Relaxed structures from a DFT study of these cases:
- Nb in place of one Si atom in the top plane of the Si-terminated NiSi2(111) surface
- Nb in place of one Si atom 1.4 Å below the Si-terminated NiSi2(111) surface
- Nb in place of one Si atom 3.0 Å below the Si-terminated NiSi2(111) surface
- Nb in place of one Si atom 4.6 Å below the Si-terminated NiSi2(111) surface

They can include metastable forms, forms that only their symmetry keeps from distorting, and reference structures, such as a clean host or a free molecule. Many lattices were held, and may come from another functional. Learned potentials proposed many of the starting structures, and made any amorphous part.

A slab (1 Nb, 16 Ni and 31 Si atoms), relaxed in rev-vdW-DF2 with the first 16 atoms held:
48
Lattice="7.6835 0 0 -3.8417 6.6541 0 0 0 24.5" pbc="T T F"
Si 0 2.218 5.5
Si 3.842 2.218 5.5
Si -1.921 5.545 5.5
Si 1.921 5.545 5.5
Ni 1.921 1.109 6.284
Ni 5.763 1.109 6.284
Ni 0 4.436 6.284
Ni 3.842 4.436 6.284
Si 0 0 7.068
Si 3.842 0 7.068
Si -1.921 3.327 7.068
Si 1.921 3.327 7.068
Si 1.921 1.109 8.637
Si 5.763 1.109 8.637
Si 0 4.436 8.637
Si 3.842 4.436 8.637
Ni 0 0 9.398
Ni -1.917 3.329 9.426
Ni 1.917 3.329 9.426
Ni 0 6.65 9.426
Si 3.842 2.218 10.212
Si 0 2.228 10.255
Si -1.912 5.54 10.254
Si 1.912 5.54 10.254
Si -3.841 6.653 11.677
Si -1.894 3.342 11.803
Si 1.894 3.342 11.803
Si 0 6.623 11.803
Ni 3.842 2.218 12.527
Ni 0 2.266 12.586
Ni -1.878 5.52 12.586
Ni 1.879 5.52 12.584
Si 2.033 1.173 13.356
Si 5.651 1.173 13.357
Si 3.842 4.307 13.357
Si 0.001 4.436 13.532
Nb -3.842 6.653 14.224
Si 3.842 2.217 14.977
Si 0 2.285 15.291
Si -1.862 5.511 15.29
Si 1.864 5.511 15.296
Ni 2.002 1.155 15.728
Ni 5.683 1.155 15.73
Ni 3.843 4.343 15.73
Ni 0.001 4.436 15.862
Si 3.842 0.077 16.561
Si 1.989 3.287 16.561
Si 5.697 3.288 16.561

A slab (1 Nb, 16 Ni and 31 Si atoms), relaxed in rev-vdW-DF2 with the first 16 atoms held:
48
Lattice="7.6835 0 0 -3.8417 6.6541 0 0 0 24.5" pbc="T T F"
Si 0 2.218 5.5
Si 3.842 2.218 5.5
Si -1.921 5.545 5.5
Si 1.921 5.545 5.5
Ni 1.921 1.109 6.284
Ni 5.763 1.109 6.284
Ni 0 4.436 6.284
Ni 3.842 4.436 6.284
Si 0 0 7.068
Si 3.842 0 7.068
Si -1.921 3.327 7.068
Si 1.921 3.327 7.068
Si 1.921 1.109 8.637
Si 5.763 1.109 8.637
Si 0 4.436 8.637
Si 3.842 4.436 8.637
Ni 0.009 0.005 9.407
Ni 3.833 0.005 9.407
Ni 1.921 3.317 9.407
Ni -1.921 3.327 9.461
Si 1.921 5.545 10.195
Si 0.008 2.214 10.255
Si 3.834 2.214 10.255
Si -1.921 5.554 10.255
Si 0.014 0.007 11.772
Si 3.829 0.007 11.772
Si -1.921 3.327 11.834
Si 1.921 3.311 11.772
Ni 1.921 5.545 12.483
Ni 0.005 2.215 12.614
Ni 3.837 2.215 12.614
Ni -1.92 5.55 12.614
Si 1.921 1.109 13.436
Si 5.763 1.093 13.382
Si 0.014 4.443 13.382
Si 3.829 4.443 13.382
Si -0.013 2.225 15.007
Si 3.856 2.225 15.007
Si -1.92 5.529 15.007
Nb 1.922 5.544 14.997
Ni 5.763 1.171 15.737
Ni -0.054 4.404 15.737
Ni 3.897 4.404 15.737
Ni 1.922 1.108 15.799
Si 0.025 0.013 16.392
Si 3.818 0.013 16.392
Si 1.922 3.298 16.391
Si -1.92 3.326 16.536

A slab (1 Nb, 16 Ni and 31 Si atoms), relaxed in rev-vdW-DF2 with the first 16 atoms held:
48
Lattice="7.6835 0 0 -3.8417 6.6541 0 0 0 24.5" pbc="T T F"
Si 0 2.218 5.5
Si 3.842 2.218 5.5
Si -1.921 5.545 5.5
Si 1.921 5.545 5.5
Ni 1.921 1.109 6.284
Ni 5.763 1.109 6.284
Ni 0 4.436 6.284
Ni 3.842 4.436 6.284
Si 0 0 7.068
Si 3.842 0 7.068
Si -1.921 3.327 7.068
Si 1.921 3.327 7.068
Si 1.921 1.109 8.637
Si 5.763 1.109 8.637
Si 0 4.436 8.637
Si 3.842 4.436 8.637
Ni 0 0.01 9.397
Ni 1.935 3.325 9.417
Ni 5.749 3.325 9.417
Ni 0 6.653 9.419
Si 0 2.241 10.236
Si 3.842 2.225 10.303
Si -1.955 5.528 10.255
Si 1.955 5.528 10.256
Si 0 6.496 11.687
Si 0 0.005 11.757
Si -1.903 3.345 11.834
Si 1.904 3.345 11.834
Ni 0 2.208 12.533
Ni 3.842 2.223 12.603
Ni -2.026 5.525 12.569
Ni 2.026 5.525 12.569
Si 1.794 1.173 13.371
Si 5.89 1.173 13.371
Si 3.842 4.394 13.449
Nb 0 6.592 14.145
Si 0 2.231 14.965
Si -1.983 5.354 15.03
Si 1.983 5.354 15.03
Si 3.842 2.268 15.141
Ni 1.897 1.041 15.787
Ni 5.786 1.041 15.787
Ni 0 4.37 15.902
Ni 3.842 4.375 15.88
Si 3.842 6.63 16.446
Si 1.87 3.232 16.529
Si 5.814 3.232 16.529
Si 0 6.59 16.789

A slab (1 Nb, 16 Ni and 31 Si atoms), relaxed in rev-vdW-DF2 with the first 16 atoms held:
48
Lattice="7.6835 0 0 -3.8417 6.6541 0 0 0 24.5" pbc="T T F"
Si 0 2.218 5.5
Si 3.842 2.218 5.5
Si -1.921 5.545 5.5
Si 1.921 5.545 5.5
Ni 1.921 1.109 6.284
Ni 5.763 1.109 6.284
Ni 0 4.436 6.284
Ni 3.842 4.436 6.284
Si 0 0 7.068
Si 3.842 0 7.068
Si -1.921 3.327 7.068
Si 1.921 3.327 7.068
Si 1.921 1.109 8.637
Si 5.763 1.109 8.637
Si 0 4.436 8.637
Si 3.842 4.436 8.637
Ni 0 0 9.385
Ni 3.842 0.003 9.436
Ni 1.924 3.325 9.436
Ni 5.76 3.325 9.436
Si 0 2.2 10.218
Si -1.937 5.554 10.218
Si 1.937 5.554 10.218
Si 3.842 2.218 10.253
Si 0 0 11.75
Si -1.909 3.334 11.8
Si 1.908 3.334 11.8
Si 0 6.64 11.8
Ni 0 2.16 12.561
Ni 3.841 2.218 12.575
Ni -1.971 5.574 12.561
Ni 1.97 5.574 12.561
Si 1.923 1.111 13.357
Si 5.759 1.111 13.357
Si 3.841 4.433 13.357
Nb 0 4.436 13.483
Si -0.001 2.195 14.987
Si 3.841 2.218 14.961
Si -1.942 5.557 14.987
Si 1.94 5.557 14.987
Ni 1.921 1.109 15.687
Ni 5.761 1.109 15.687
Ni 3.841 4.436 15.687
Ni -0.001 4.436 15.888
Si 3.841 0.03 16.429
Si 7.683 0 16.423
Si 1.946 3.312 16.429
Si 5.735 3.312 16.429

A slab (1 Nb, 16 Ni and 31 Si atoms), relaxed in rev-vdW-DF2 with the first 16 atoms held:
48
Lattice="7.6835 0 0 -3.8417 6.6541 0 0 0 24.5" pbc="T T F"
Si 0 2.218 5.5
Si 3.842 2.218 5.5
Si -1.921 5.545 5.5
Si 1.921 5.545 5.5
Ni 1.921 1.109 6.284
Ni 5.763 1.109 6.284
Ni 0 4.436 6.284
Ni 3.842 4.436 6.284
Si 0 0 7.068
Si 3.842 0 7.068
Si -1.921 3.327 7.068
Si 1.921 3.327 7.068
Si 1.921 1.109 8.637
Si 5.763 1.109 8.637
Si 0 4.436 8.637
Si 3.842 4.436 8.637
Ni 0 0 9.374
Ni -1.913 3.331 9.395
Ni 1.913 3.331 9.395
Ni 0 6.645 9.395
Si 3.842 2.218 10.166
Si 0 2.15 10.281
Si -1.98 5.579 10.281
Si 1.979 5.579 10.281
Si -1.88 3.351 11.73
Si 1.879 3.351 11.73
Si 0 6.606 11.73
Ni 3.841 2.218 12.478
Ni 0 2.336 12.595
Ni -1.819 5.486 12.595
Ni 1.819 5.486 12.595
Si 1.978 1.142 13.159
Si 5.704 1.143 13.159
Si 3.841 4.369 13.159
Si 0 4.436 13.536
Nb 0 0 14.124
Si 3.842 2.218 14.879
Si 0 2.346 15.096
Si -1.81 5.481 15.096
Si 1.81 5.481 15.096
Ni 1.952 1.127 15.706
Ni 5.731 1.127 15.706
Ni 3.841 4.399 15.706
Ni 0 4.436 15.992
Si 3.842 0.08 16.473
Si 1.99 3.287 16.473
Si 5.693 3.287 16.473
Si -0.001 0 16.77

A slab (1 Nb, 16 Ni and 31 Si atoms), relaxed in rev-vdW-DF2 with the first 16 atoms held:
48
Lattice="7.6835 0 0 -3.8417 6.6541 0 0 0 24.5" pbc="T T F"
Si 0 2.218 5.5
Si 3.842 2.218 5.5
Si -1.921 5.545 5.5
Si 1.921 5.545 5.5
Ni 1.921 1.109 6.284
Ni 5.763 1.109 6.284
Ni 0 4.436 6.284
Ni 3.842 4.436 6.284
Si 0 0 7.068
Si 3.842 0 7.068
Si -1.921 3.327 7.068
Si 1.921 3.327 7.068
Si 1.921 1.109 8.637
Si 5.763 1.109 8.637
Si 0 4.436 8.637
Si 3.842 4.436 8.637
Ni 0 0 9.373
Ni -1.914 3.331 9.439
Ni 1.913 3.331 9.439
Ni 0 6.646 9.439
Si 0 2.223 10.276
Si 3.842 2.218 10.265
Si -1.916 5.543 10.276
Si 1.916 5.542 10.276
Nb 0 0 11.838
Si -1.918 3.329 11.819
Si 1.918 3.329 11.819
Si 0 6.651 11.819
Ni 3.842 2.218 12.623
Ni 0 2.296 12.695
Ni -1.853 5.506 12.695
Ni 1.853 5.506 12.695
Si 1.926 1.112 13.407
Si 5.758 1.112 13.407
Si 3.842 4.43 13.407
Si 0 4.436 13.543
Si 3.841 2.219 14.986
Si -0.001 2.251 15.065
Si -1.893 5.53 15.065
Si 1.892 5.529 15.065
Ni 1.933 1.117 15.725
Ni 5.749 1.117 15.725
Ni 3.841 4.422 15.726
Ni 0 4.437 15.903
Si -0.001 0.001 16.452
Si 3.841 0.025 16.495
Si 1.941 3.316 16.495
Si 5.742 3.316 16.495
